Relaxed structures: I4/mmm In(101) on P3121 Te(10-10)

8 cells of In(101) on 3 of Te(10-10), with [10-1] along [0001]; the film is strained by +3.2% and +1.3% in the plane and −3.8% along its normal. The learned potential PET-MAD placed the film on the substrate, for up to three pairs of terminations. DFT then relaxed up to 6 Å on each side of the interface, with the rest of the substrate held and the rest of the film rigid, and the same atoms of each slab alone.

The strained slab of I4/mmm In(101) alone (In40), relaxed in r2SCAN+rVV10:
40
Lattice="0 5.9503 0 -13.3997 0 0 0 0 24" pbc="T T F"
In -10.957 1.982 6.828
In -7.607 1.982 6.828
In -4.257 1.982 6.828
In -0.907 1.982 6.828
In -12.632 4.957 6.828
In -9.282 4.957 6.828
In -5.932 4.957 6.828
In -2.582 4.957 6.828
In -10.963 0.024 9.467
In -7.613 0.024 9.467
In -4.263 0.024 9.467
In -0.913 0.024 9.467
In -12.638 3 9.467
In -9.288 3 9.467
In -5.938 3 9.467
In -2.588 3 9.467
In -12.642 1.044 11.994
In -9.292 1.044 11.994
In -5.942 1.044 11.994
In -2.592 1.044 11.994
In -10.967 4.019 11.994
In -7.617 4.019 11.994
In -4.267 4.019 11.994
In -0.917 4.019 11.994
In -10.965 2.055 14.53
In -7.615 2.055 14.53
In -4.265 2.055 14.53
In -0.915 2.055 14.53
In -12.64 5.03 14.53
In -9.29 5.03 14.53
In -5.94 5.03 14.53
In -2.59 5.03 14.53
In -10.965 0.104 17.172
In -7.615 0.104 17.172
In -4.265 0.104 17.172
In -0.915 0.104 17.172
In -12.64 3.079 17.172
In -9.29 3.079 17.172
In -5.94 3.079 17.172
In -2.59 3.079 17.172
